Relaxed crystal structures

CuFeO3 (Pnma), relaxed in r2SCAN+U:
{"group": "Pnma", "cell": {"a": 11.19, "b": 2.817, "c": 7.224}, "sites": [["Fe", "4c", 0.0669, 0.25, 0.852], ["Cu", "4c", 0.3023, 0.25, -0.0016], ["O", "4c", 0.9584, 0.75, 0.8581], ["O", "4c", 0.211, 0.75, 0.8991], ["O", "4c", 0.1117, 0.25, 0.5921]]}

CuFeO3 (R-3), relaxed in PBE0:
{"group": "R-3", "cell": {"a": 4.969, "c": 13.573}, "sites": [["Cu", "6c", 0, 0, 0.1545], ["Fe", "6c", 0, 0, 0.3581], ["O", "18f", 0.0036, 0.3066, 0.7509]]}

Sr10Fe10O29 (Pmmm), relaxed in r2SCAN+U:
{"group": "Pmmm", "cell": {"a": 3.846, "b": 7.735, "c": 19.331}, "sites": [["Sr", "2m", 0, 0.2347, 0], ["Sr", "4u", 0, 0.246, 0.202], ["Sr", "4u", 0, 0.2502, 0.4006], ["Fe", "1d", 0.5, 0, 0.5], ["Fe", "1h", 0.5, 0.5, 0.5], ["Fe", "2s", 0.5, 0, 0.1005], ["Fe", "2s", 0.5, 0, 0.3004], ["Fe", "2t", 0.5, 0.5, 0.1045], ["Fe", "2t", 0.5, 0.5, 0.3009], ["O", "1b", 0.5, 0, 0], ["O", "1c", 0, 0, 0.5], ["O", "1g", 0, 0.5, 0.5], ["O", "2p", 0.5, 0.2491, 0.5], ["O", "2q", 0, 0, 0.1005], ["O", "2q", 0, 0, 0.2998], ["O", "2r", 0, 0.5, 0.0843], ["O", "2r", 0, 0.5, 0.3008], ["O", "2s", 0.5, 0, 0.2], ["O", "2s", 0.5, 0, 0.3991], ["O", "2t", 0.5, 0.5, 0.2009], ["O", "2t", 0.5, 0.5, 0.4014], ["O", "4v", 0.5, 0.2473, 0.3002], ["O", "4v", 0.5, 0.2589, 0.094]]}
